Relaxed point defects in Mg2W3O8 (P63mc)

Each is one defect in a periodic cell, named by the atoms that it adds and removes. Nearby atoms may have rearranged, and its site needn't be the most stable one. Unless it was free, the lattice is the bulk crystal's, which may come from another functional.

One interstitial Mg atom (Mg13O48W18, charge +1, atomic moments summing to 0.9 μB), loosely relaxed in r2SCAN:
79
Lattice="0 0 9.9551 8.6557 4.9974 0 0 9.9947 0" pbc="T T T"
Mg 2.761 1.654 0.137
Mg 0.042 6.618 0.148
Mg 5.7 6.744 0.138
O 7.157 5.75 1.247
O 7.118 10.871 1.248
O 8.553 13.358 1.247
O 1.374 0.814 1.282
O 2.852 3.301 1.31
O 1.412 5.825 1.312
O 4.319 5.842 1.312
O 5.728 8.369 1.277
O 4.347 10.88 1.254
O 2.845 8.335 1.436
O 8.61 8.324 1.437
O 5.795 13.289 1.414
W 1.602 4.257 2.488
W 4.112 4.266 2.476
W 2.864 6.444 2.487
W 8.598 6.439 2.498
W 1.21 9.266 2.499
W 4.473 9.287 2.499
W 6.988 9.277 2.499
W 7.368 4.259 2.617
W 5.748 11.445 2.619
O 1.29 2.556 3.634
O 1.523 7.546 3.635
O 4.181 7.566 3.632
O 7.268 7.561 3.621
O 2.837 9.877 3.629
O 8.636 9.866 3.636
O 4.389 2.574 3.685
O 5.717 4.872 3.683
O 7.091 12.543 3.732
O 2.866 4.986 3.925
O 0.002 0.027 3.984
O 5.728 9.942 3.984
Mg 2.827 1.665 4.435
Mg 0.003 6.638 4.45
Mg 5.721 6.679 4.433
Mg 5.714 3.341 5.13
Mg 2.854 8.306 5.087
Mg 8.641 8.333 5.086
O 1.429 4.139 6.31
O 4.325 4.144 6.329
O 7.174 4.156 6.27
O 2.882 6.654 6.309
O 8.641 6.678 6.262
O 1.415 9.142 6.268
O 4.287 9.134 6.262
O 7.197 9.164 6.268
O 5.739 11.666 6.27
O 2.842 1.652 6.404
O 5.743 6.677 6.402
O 8.639 11.649 6.414
W 7.357 5.744 7.415
W 4.457 10.713 7.417
W 7.011 10.716 7.432
W 8.633 13.524 7.431
W 1.231 0.722 7.456
W 2.88 3.53 7.503
W 1.623 5.705 7.476
W 4.138 5.704 7.502
W 5.741 8.538 7.455
O 1.502 2.416 8.617
O 5.808 5.168 8.646
O 1.286 7.434 8.616
O 4.411 7.454 8.617
O 7.082 7.458 8.591
O 2.834 10.095 8.593
O 8.613 10.13 8.617
O 4.18 12.343 8.646
O 7.244 12.455 8.715
O 2.866 4.989 8.937
O 8.608 4.992 8.894
O 5.734 10.007 8.896
Mg 2.845 8.321 9.424
Mg 8.623 8.336 9.424
Mg 7.044 4.183 9.868
Mg 5.651 11.766 9.872

O in place of one Mg atom (Mg11O49W18, charge -4), loosely relaxed in r2SCAN:
78
Lattice="0 0 9.9551 8.6557 4.9974 0 0 9.9947 0" pbc="T T T"
Mg 2.861 1.679 0.225
Mg 0.01 6.625 0.226
Mg 5.901 6.739 0.401
O 7.366 5.451 1.072
O 5.522 8.643 1.073
O 2.943 3.384 1.271
O 1.524 5.841 1.27
O 1.41 0.816 1.38
O 4.352 5.837 1.352
O 0.059 8.196 1.439
O 8.648 8.32 1.384
O 7.186 10.798 1.379
O 4.246 10.935 1.441
O 2.848 8.345 1.501
O 5.772 13.276 1.502
O 6.544 7.104 2.332
W 1.6 4.247 2.513
W 4.143 4.269 2.538
W 2.889 6.441 2.538
W 8.502 6.501 2.524
W 7 9.102 2.525
W 4.482 9.295 2.54
W 7.412 14.218 2.538
W 1.236 9.281 2.567
W 5.775 11.413 2.568
O 1.475 2.51 3.411
O 0.032 5.009 3.409
O 4.433 2.573 3.737
O 5.782 4.865 3.706
O 1.566 7.538 3.735
O 4.225 7.562 3.706
O 2.845 9.884 3.772
O 7.104 12.504 3.77
O 2.862 4.977 3.973
O 8.587 5.037 3.993
O 7.754 7.801 3.979
O 5.775 9.905 3.993
Mg 6.025 6.805 4.306
Mg 2.823 1.715 4.488
Mg 0.018 6.571 4.49
Mg 5.794 3.358 5.129
Mg 2.925 8.324 5.129
O 4.376 4.172 6.327
O 2.924 6.692 6.331
O 1.495 9.149 6.339
O 4.339 9.173 6.346
O 5.793 11.7 6.338
O 7.239 14.15 6.342
O 0.058 1.658 6.376
O 1.5 4.191 6.365
O 5.828 6.689 6.42
O 7.242 9.201 6.379
O 0.039 6.67 6.467
O 2.919 11.678 6.468
W 2.928 3.575 7.516
W 1.683 5.732 7.517
W 4.205 5.75 7.51
W 7.445 5.733 7.512
W 0.04 8.546 7.529
W 5.809 8.566 7.515
W 1.291 10.719 7.512
W 4.544 10.741 7.53
W 7.051 10.738 7.514
O 5.793 5.12 8.634
O 4.46 7.436 8.646
O 1.6 2.441 8.688
O 0.036 5.151 8.689
O 7.121 7.433 8.702
O 1.379 7.462 8.682
O 2.939 10.126 8.702
O 4.274 12.443 8.68
O 7.36 12.462 8.701
O 2.953 5.026 8.959
O 0.06 9.99 8.953
O 5.804 10.037 8.955
Mg 0.036 3.343 9.414
Mg 5.81 3.376 9.511
Mg 2.952 8.329 9.51

O in place of one Mg atom (Mg11O49W18, charge -3, atomic moments summing to 1 μB), loosely relaxed in r2SCAN:
78
Lattice="0 0 9.9551 8.6557 4.9974 0 0 9.9947 0" pbc="T T T"
Mg 2.859 1.683 0.209
Mg 0.01 6.621 0.207
Mg 5.878 6.72 0.334
O 7.346 5.44 1.102
O 5.504 8.627 1.1
O 2.951 3.385 1.276
O 1.528 5.848 1.276
O 0.007 3.327 1.383
O 4.366 5.844 1.36
O 0.061 8.183 1.443
O 1.41 10.802 1.409
O 7.183 10.801 1.401
O 4.238 10.94 1.444
O 2.843 8.356 1.501
O 5.781 13.267 1.502
O 6.603 7.137 2.295
W 1.612 4.255 2.502
W 4.152 4.273 2.537
W 2.898 6.444 2.537
W 8.506 6.533 2.54
W 7.029 9.096 2.536
W 4.474 9.298 2.539
W 7.41 14.205 2.539
W 1.235 9.26 2.563
W 5.762 11.418 2.562
O 1.465 2.504 3.405
O 0.024 5.003 3.407
O 4.439 2.57 3.728
O 5.795 4.875 3.699
O 1.565 7.545 3.727
O 4.239 7.566 3.699
O 2.852 9.881 3.752
O 7.106 12.51 3.751
O 2.869 4.98 3.967
O 8.607 5.068 3.98
O 7.747 7.798 3.993
O 5.806 9.905 3.982
Mg 6.017 6.8 4.351
Mg 2.818 1.72 4.498
Mg 0.019 6.565 4.5
Mg 5.793 3.359 5.144
Mg 2.927 8.323 5.145
O 4.376 4.172 6.33
O 2.923 6.689 6.331
O 1.489 9.15 6.336
O 4.34 9.174 6.343
O 5.79 11.696 6.337
O 7.238 14.152 6.341
O 0.053 1.656 6.377
O 1.5 4.189 6.363
O 5.825 6.686 6.424
O 7.236 9.201 6.377
O 0.035 6.671 6.467
O 2.916 11.675 6.467
W 2.923 3.571 7.515
W 1.677 5.731 7.515
W 4.201 5.749 7.511
W 7.444 5.732 7.514
W 0.037 8.544 7.53
W 5.807 8.564 7.514
W 1.288 10.718 7.515
W 4.538 10.741 7.53
W 7.049 10.738 7.514
O 1.599 2.437 8.692
O 5.791 5.13 8.654
O 0.032 5.151 8.691
O 4.46 7.434 8.655
O 7.119 7.433 8.705
O 1.373 7.459 8.682
O 2.935 10.126 8.705
O 4.267 12.439 8.683
O 7.358 12.46 8.704
O 2.947 5.024 8.958
O 0.055 9.989 8.959
O 5.801 10.033 8.958
Mg 0.034 3.344 9.397
Mg 5.802 3.369 9.494
Mg 2.941 8.326 9.494
